Relaxed structures: P42/mnm ZnF2(110) on P-4m2 HgCdTe2(100) [zincblende (110)]

3 cells of ZnF2(110) on 2 of HgCdTe2(100), with [1-10] along [001]; the film is strained by −1.0% and −1.9% in the plane and +1.2% along its normal. The learned potential PET-MAD placed the film on the substrate, for up to three pairs of terminations. DFT then relaxed up to 6 Å on each side of the interface, with the rest of the substrate held and the rest of the film rigid, and the same atoms of each slab alone.

The interface (10 Cd, 72 F, 10 Hg, 20 Te and 36 Zn atoms), relaxed in r2SCAN+rVV10:
148
Lattice="0 6.5552 0 -9.2178 0 0 0 0 56" pbc="T T F"
Te -6.916 4.779 7.061
Te -2.307 4.779 7.061
Hg -4.61 6.106 7.86
Hg -0.001 6.106 7.86
Cd -6.911 3.359 9.502
Cd -2.302 3.359 9.502
Te -9.216 1.704 9.604
Te -4.607 1.704 9.604
Hg -4.609 0 11.884
Hg 0 0 11.884
Te -6.913 4.909 11.884
Te -2.304 4.909 11.884
Te -4.609 1.646 14.188
Te 0 1.646 14.188
Cd -6.913 3.278 14.188
Cd -2.304 3.278 14.188
Hg -4.609 0 16.493
Hg 0 0 16.493
Te -6.913 4.909 16.493
Te -2.304 4.909 16.493
Te -4.609 1.646 18.797
Te 0 1.646 18.797
Cd -6.913 3.278 18.797
Cd -2.304 3.278 18.797
Hg -4.609 0 21.102
Hg 0 0 21.102
Te -6.913 4.909 21.102
Te -2.304 4.909 21.102
Te -4.609 1.646 23.406
Te 0 1.646 23.406
Cd -6.913 3.278 23.406
Cd -2.304 3.278 23.406
Te -2.302 4.986 25.641
Hg -9.211 0.016 25.744
Hg -4.612 0.017 25.743
Te -6.911 4.938 25.698
Cd -6.907 3.026 27.742
Cd -2.3 3.397 27.902
Te -4.504 1.615 28.06
Te -0.095 1.618 28.058
F -6.9 4.479 29.518
F -3.761 4.559 29.555
F -0.825 4.557 29.557
Zn -3.858 1.298 30.748
Zn -0.724 1.298 30.745
F -8.378 0.002 30.841
F -5.422 0.003 30.842
F -2.29 0.057 30.781
F -2.291 2.582 30.833
Zn -8.454 4.572 30.807
Zn -5.348 4.572 30.808
Zn -2.292 4.617 30.935
F -8.379 2.586 31.005
F -5.421 2.586 31.009
Zn -6.9 1.281 31.052
F -6.902 4.627 32.166
F -3.843 4.611 32.199
F -0.741 4.614 32.198
F -0.752 1.248 32.825
F -3.833 1.256 32.827
F -6.9 1.222 32.981
Zn -2.291 1.271 34.143
Zn -8.467 1.275 34.235
Zn -5.334 1.275 34.236
F -8.433 3.259 34.19
F -5.364 3.257 34.187
F -2.291 3.252 34.177
Zn -6.899 4.564 34.184
Zn -3.831 4.553 34.214
Zn -0.75 4.552 34.214
F -8.443 5.848 34.239
F -5.355 5.849 34.239
F -2.29 5.85 34.214
F -6.9 1.281 35.532
F -3.828 1.281 35.532
F -0.755 1.281 35.532
F -6.9 4.559 36.223
F -3.827 4.559 36.223
F -0.755 4.559 36.223
Zn -6.9 1.281 37.553
Zn -3.827 1.281 37.553
Zn -0.755 1.281 37.553
F -8.437 2.578 37.553
F -5.364 2.578 37.553
F -2.291 2.578 37.553
Zn -8.436 4.559 37.553
Zn -5.364 4.559 37.553
Zn -2.291 4.559 37.553
F -8.436 6.54 37.554
F -5.364 6.54 37.554
F -2.291 6.54 37.554
F -6.9 4.558 38.884
F -3.828 4.558 38.884
F -0.755 4.558 38.884
F -6.9 1.281 39.575
F -3.827 1.281 39.575
F -0.755 1.281 39.575
Zn -8.436 1.281 40.906
Zn -5.364 1.281 40.906
Zn -2.291 1.281 40.906
F -8.436 3.262 40.906
F -5.364 3.262 40.906
F -2.291 3.262 40.906
Zn -6.9 4.559 40.906
Zn -3.827 4.559 40.906
Zn -0.755 4.559 40.906
F -8.437 5.855 40.906
F -5.364 5.855 40.906
F -2.291 5.855 40.906
F -6.9 1.281 42.237
F -3.828 1.281 42.237
F -0.755 1.281 42.237
F -6.9 4.559 42.928
F -3.827 4.559 42.928
F -0.755 4.559 42.928
Zn -8.435 4.558 44.212
Zn -5.363 4.558 44.212
Zn -2.29 4.558 44.212
F -8.437 6.537 44.247
F -5.364 6.537 44.247
F -2.292 6.537 44.247
Zn -6.901 1.281 44.301
Zn -3.829 1.281 44.301
Zn -0.756 1.281 44.301
F -8.438 2.581 44.25
F -5.365 2.581 44.25
F -2.292 2.581 44.25
F -6.899 4.558 45.549
F -3.827 4.558 45.549
F -0.754 4.558 45.549
F -6.901 1.282 46.309
F -3.828 1.282 46.309
F -0.755 1.282 46.309
Zn -6.897 4.562 47.512
Zn -3.824 4.562 47.512
Zn -0.751 4.562 47.512
F -8.434 3.337 47.736
F -5.361 3.337 47.736
F -2.288 3.337 47.736
F -8.435 5.785 47.742
F -5.363 5.785 47.742
F -2.29 5.785 47.742
Zn -8.435 1.282 47.764
Zn -5.363 1.282 47.764
Zn -2.29 1.282 47.764
F -6.899 1.286 48.926
F -3.827 1.286 48.926
F -0.754 1.286 48.926

The strained slab of P42/mnm ZnF2(110) alone (72 F and 36 Zn atoms), relaxed in r2SCAN+rVV10:
108
Lattice="0 6.5552 0 -9.2178 0 0 0 0 33.6" pbc="T T F"
F -6.897 4.529 7.103
F -3.824 4.536 7.105
F -0.752 4.528 7.102
F -8.43 0.08 8.224
F -5.358 0.081 8.225
F -2.285 0.081 8.225
Zn -8.433 4.577 8.266
Zn -5.36 4.577 8.267
Zn -2.286 4.577 8.266
F -8.432 2.527 8.366
F -5.36 2.527 8.365
F -2.285 2.527 8.366
Zn -6.894 1.293 8.521
Zn -3.821 1.294 8.52
Zn -0.749 1.293 8.52
F -6.899 4.616 9.716
F -3.824 4.619 9.717
F -0.752 4.616 9.718
F -6.898 1.245 10.484
F -3.826 1.244 10.485
F -0.752 1.247 10.484
Zn -6.9 4.559 11.727
Zn -3.827 4.559 11.727
Zn -0.754 4.559 11.728
Zn -8.433 1.275 11.82
Zn -5.362 1.275 11.82
Zn -2.288 1.275 11.82
F -8.436 3.255 11.751
F -5.363 3.254 11.752
F -2.29 3.256 11.751
F -8.435 5.852 11.803
F -5.364 5.852 11.805
F -2.292 5.851 11.802
F -6.899 1.28 13.103
F -3.826 1.28 13.103
F -0.753 1.28 13.103
F -6.898 4.558 13.795
F -3.826 4.558 13.795
F -0.753 4.558 13.795
Zn -6.898 1.28 15.125
Zn -3.826 1.28 15.125
Zn -0.753 1.28 15.125
F -8.435 2.576 15.125
F -5.362 2.576 15.125
F -2.29 2.576 15.125
Zn -8.435 4.558 15.125
Zn -5.362 4.558 15.125
Zn -2.289 4.558 15.125
F -8.435 6.539 15.126
F -5.362 6.539 15.126
F -2.289 6.539 15.126
F -6.899 4.557 16.456
F -3.826 4.557 16.456
F -0.753 4.557 16.456
F -6.898 1.28 17.147
F -3.826 1.28 17.147
F -0.753 1.28 17.147
Zn -8.435 1.28 18.478
Zn -5.362 1.28 18.478
Zn -2.289 1.28 18.478
F -8.435 3.261 18.478
F -5.362 3.261 18.478
F -2.289 3.261 18.478
Zn -6.898 4.558 18.478
Zn -3.826 4.558 18.478
Zn -0.753 4.558 18.478
F -8.435 5.854 18.478
F -5.362 5.854 18.478
F -2.29 5.854 18.478
F -6.899 1.28 19.809
F -3.826 1.28 19.809
F -0.753 1.28 19.809
F -6.898 4.558 20.5
F -3.826 4.558 20.5
F -0.753 4.558 20.5
F -8.436 2.58 21.822
F -5.363 2.58 21.822
F -2.291 2.58 21.822
Zn -8.434 4.557 21.784
Zn -5.361 4.557 21.784
Zn -2.289 4.557 21.784
F -8.435 6.535 21.819
F -5.363 6.535 21.819
F -2.29 6.535 21.819
Zn -6.9 1.28 21.873
Zn -3.827 1.28 21.873
Zn -0.754 1.28 21.873
F -6.897 4.557 23.121
F -3.825 4.557 23.121
F -0.752 4.557 23.121
F -6.899 1.281 23.881
F -3.826 1.281 23.881
F -0.754 1.281 23.881
Zn -6.895 4.561 25.084
Zn -3.822 4.561 25.084
Zn -0.75 4.561 25.084
Zn -8.434 1.281 25.336
Zn -5.361 1.281 25.336
Zn -2.288 1.281 25.336
F -8.432 3.336 25.307
F -5.359 3.336 25.307
F -2.287 3.336 25.307
F -8.434 5.784 25.314
F -5.361 5.784 25.314
F -2.288 5.784 25.314
F -6.898 1.285 26.498
F -3.825 1.285 26.498
F -0.752 1.285 26.498

The interface (10 Cd, 72 F, 10 Hg, 20 Te and 36 Zn atoms), relaxed in r2SCAN+rVV10:
148
Lattice="0 6.5552 0 -9.2178 0 0 0 0 56" pbc="T T F"
Te -9.214 1.51 6.994
Te -4.606 1.51 6.994
Cd -6.91 2.846 7.814
Cd -2.301 2.846 7.814
Hg -9.215 0.12 9.417
Hg -4.606 0.12 9.417
Te -6.912 4.975 9.585
Te -2.304 4.975 9.585
Te -4.609 1.646 11.839
Te 0 1.646 11.839
Cd -6.913 3.278 11.839
Cd -2.304 3.278 11.839
Hg -4.609 0 14.144
Hg 0 0 14.144
Te -6.913 4.909 14.144
Te -2.304 4.909 14.144
Te -4.609 1.646 16.448
Te 0 1.646 16.448
Cd -6.913 3.278 16.448
Cd -2.304 3.278 16.448
Hg -4.609 0 18.753
Hg 0 0 18.753
Te -6.913 4.909 18.753
Te -2.304 4.909 18.753
Te -4.609 1.646 21.057
Te 0 1.646 21.057
Cd -6.913 3.278 21.057
Cd -2.304 3.278 21.057
Hg -4.609 0 23.361
Hg 0 0 23.361
Te -6.913 4.909 23.361
Te -2.304 4.909 23.361
Te -4.596 1.776 25.553
Te -9.208 1.614 25.696
Cd -6.959 3.296 25.708
Cd -2.236 3.306 25.732
Hg -4.633 6.382 27.449
Hg -9.19 6.154 27.658
Te -6.805 4.794 28.077
Te -2.391 4.856 28.067
F -9.061 1.215 29.577
F -5.989 1.245 29.578
F -2.915 1.26 29.594
Zn -7.515 1.28 30.833
Zn -4.452 1.296 30.827
Zn -1.392 1.287 30.84
F -4.472 3.313 30.753
F -1.327 3.296 30.834
Zn -2.906 4.555 30.848
F -7.575 3.284 30.889
Zn -6.016 4.557 30.892
F -4.468 5.82 30.866
F -7.568 5.834 31.045
F -1.34 5.833 31.012
Zn -9.065 4.555 31.102
F -9.068 1.331 32.214
F -5.974 1.322 32.211
F -2.934 1.316 32.216
F -5.988 4.487 32.91
F -2.918 4.491 32.886
F -9.065 4.468 33.029
Zn -9.063 1.248 34.229
Zn -5.989 1.24 34.229
Zn -2.92 1.241 34.231
Zn -4.449 4.511 34.227
F -7.526 6.498 34.222
F -4.453 6.489 34.227
F -1.384 6.497 34.222
F -7.518 2.533 34.277
F -4.455 2.538 34.28
F -1.389 2.535 34.282
Zn -7.504 4.515 34.298
Zn -1.408 4.515 34.289
F -9.062 4.516 35.58
F -5.989 4.516 35.58
F -2.917 4.516 35.58
F -9.062 1.239 36.272
F -5.989 1.239 36.272
F -2.917 1.239 36.272
Zn -7.526 1.239 37.602
Zn -4.453 1.239 37.602
Zn -1.38 1.239 37.602
F -7.525 3.22 37.602
F -4.453 3.22 37.602
F -1.38 3.22 37.602
Zn -9.062 4.516 37.602
Zn -5.989 4.516 37.602
Zn -2.917 4.516 37.602
F -7.526 5.813 37.602
F -4.453 5.813 37.602
F -1.38 5.813 37.602
F -9.062 1.238 38.933
F -5.989 1.238 38.933
F -2.917 1.238 38.933
F -9.062 4.516 39.624
F -5.989 4.516 39.624
F -2.917 4.516 39.624
Zn -9.062 1.239 40.955
Zn -5.989 1.239 40.955
Zn -2.917 1.239 40.955
F -7.526 2.535 40.955
F -4.453 2.535 40.955
F -1.38 2.535 40.955
Zn -7.526 4.516 40.955
Zn -4.453 4.516 40.955
Zn -1.38 4.516 40.955
F -7.525 6.497 40.955
F -4.453 6.497 40.955
F -1.38 6.497 40.955
F -9.062 4.516 42.286
F -5.989 4.516 42.286
F -2.917 4.516 42.286
F -9.062 1.239 42.977
F -5.989 1.239 42.977
F -2.917 1.239 42.977
Zn -7.524 1.238 44.261
Zn -4.452 1.238 44.261
Zn -1.379 1.238 44.261
F -7.526 3.217 44.296
F -4.453 3.217 44.296
F -1.381 3.217 44.296
Zn -9.063 4.516 44.35
Zn -5.99 4.516 44.35
Zn -2.918 4.516 44.35
F -7.527 5.816 44.299
F -4.454 5.816 44.299
F -1.381 5.816 44.299
F -9.061 1.238 45.598
F -5.988 1.238 45.598
F -2.916 1.238 45.598
F -9.062 4.517 46.358
F -5.99 4.517 46.358
F -2.917 4.517 46.358
Zn -9.058 1.242 47.56
Zn -5.986 1.242 47.56
Zn -2.913 1.242 47.56
F -7.523 0.017 47.784
F -4.45 0.017 47.784
F -1.377 0.017 47.784
F -7.524 2.465 47.791
F -4.452 2.465 47.791
F -1.379 2.465 47.791
Zn -7.524 4.517 47.813
Zn -4.452 4.517 47.813
Zn -1.379 4.517 47.813
F -9.061 4.522 48.975
F -5.988 4.522 48.975
F -2.916 4.522 48.975
